Relaxed surfaces of ZrHf3N4 (Pm-3m)

Miller indices refer to the conventional cell with roughly a = 4.5 Å. A slab's termination, or an adsorbate's site, needn't be the most stable one. Unless it was free, the lattice is the bulk crystal's, which may come from another functional.

A (100) slab with CO added as an adsorbate (CHf12N16OZr4), relaxed in r2SCAN with the first 16 atoms held:
34
Lattice="4.5408 4.5408 0 -4.5408 4.5408 0 0 0 21.8112" pbc="T T F"
N 0 0 6.158
N -2.27 2.27 6.211
N 2.27 2.27 6.211
N 0 4.541 6.158
Hf 0 2.27 6.371
Hf -2.27 4.541 6.371
Hf 2.27 4.541 6.371
Hf 0 6.811 6.371
Zr 0 0 8.52
Hf -2.27 2.27 8.52
N 0 2.27 8.52
Hf 2.27 2.27 8.52
N -2.27 4.541 8.52
Zr 0 4.541 8.52
N 2.27 4.541 8.52
N 0 6.811 8.52
Hf -0.013 2.265 10.671
Hf -2.262 4.543 10.745
Hf 2.254 4.537 10.734
Hf -0.002 6.797 10.726
N 0.002 4.552 10.931
N -2.262 6.809 10.913
N 2.249 6.813 10.898
N 0.008 9.057 10.881
N 0.001 2.207 12.74
N 2.302 4.567 12.954
Zr 4.513 4.548 13.076
N -2.292 4.571 13.054
Hf -2.238 6.822 13.086
N -0.009 6.783 13.143
Hf 2.255 6.814 13.076
Zr -0.002 4.445 13.196
C -0.245 2.236 14.165
O 0.892 2.953 14.688

A (100) slab with CO added as an adsorbate (CHf12N16OZr4), relaxed in r2SCAN with the first 16 atoms held:
34
Lattice="4.5408 4.5408 0 -4.5408 4.5408 0 0 0 21.8112" pbc="T T F"
N 0 0 6.158
N -2.27 2.27 6.211
N 2.27 2.27 6.211
N 0 4.541 6.158
Hf 0 2.27 6.371
Hf -2.27 4.541 6.371
Hf 2.27 4.541 6.371
Hf 0 6.811 6.371
Zr 0 0 8.52
Hf -2.27 2.27 8.52
N 0 2.27 8.52
Hf 2.27 2.27 8.52
N -2.27 4.541 8.52
Zr 0 4.541 8.52
N 2.27 4.541 8.52
N 0 6.811 8.52
Hf 0.03 2.243 10.755
N -2.267 2.274 10.827
N 2.259 2.26 10.836
Hf 2.291 4.509 10.753
Hf -2.299 4.571 10.755
Hf -0.032 6.832 10.754
N 0.012 0.012 10.87
N -0.003 4.539 10.868
Hf -2.263 2.278 12.929
N -0.027 2.274 13.047
N -2.267 4.515 13.049
Zr -0.005 4.536 13
N 2.211 4.632 12.956
N 0.091 6.752 12.957
Hf 2.321 2.322 13.134
Zr 4.461 4.462 13.184
C 3.229 3.238 14.874
O 3.997 4.009 15.419

A (100) slab with CO added as an adsorbate (CHf12N16OZr4), relaxed in r2SCAN with the first 16 atoms held:
34
Lattice="4.5408 4.5408 0 -4.5408 4.5408 0 0 0 21.8112" pbc="T T F"
N 0 0 6.158
N -2.27 2.27 6.211
N 2.27 2.27 6.211
N 0 4.541 6.158
Hf 0 2.27 6.371
Hf -2.27 4.541 6.371
Hf 2.27 4.541 6.371
Hf 0 6.811 6.371
Zr 0 0 8.52
Hf -2.27 2.27 8.52
N 0 2.27 8.52
Hf 2.27 2.27 8.52
N -2.27 4.541 8.52
Zr 0 4.541 8.52
N 2.27 4.541 8.52
N 0 6.811 8.52
N -2.27 2.27 10.826
Hf 0.033 2.27 10.763
N 2.27 2.271 10.787
Hf 2.27 4.507 10.762
Hf -2.271 4.574 10.764
Hf -0.034 6.811 10.763
N 0 0 10.853
N 0 4.54 10.853
Hf -2.269 2.27 12.93
N -0.044 2.27 13.04
N -2.271 4.495 13.039
Zr -0.001 4.541 13.006
N 2.27 4.585 13.04
N 0.046 6.811 13.039
Zr 0 9.081 13.006
Hf -2.269 6.81 13.091
C -2.249 6.789 15.308
O -2.229 6.77 16.464
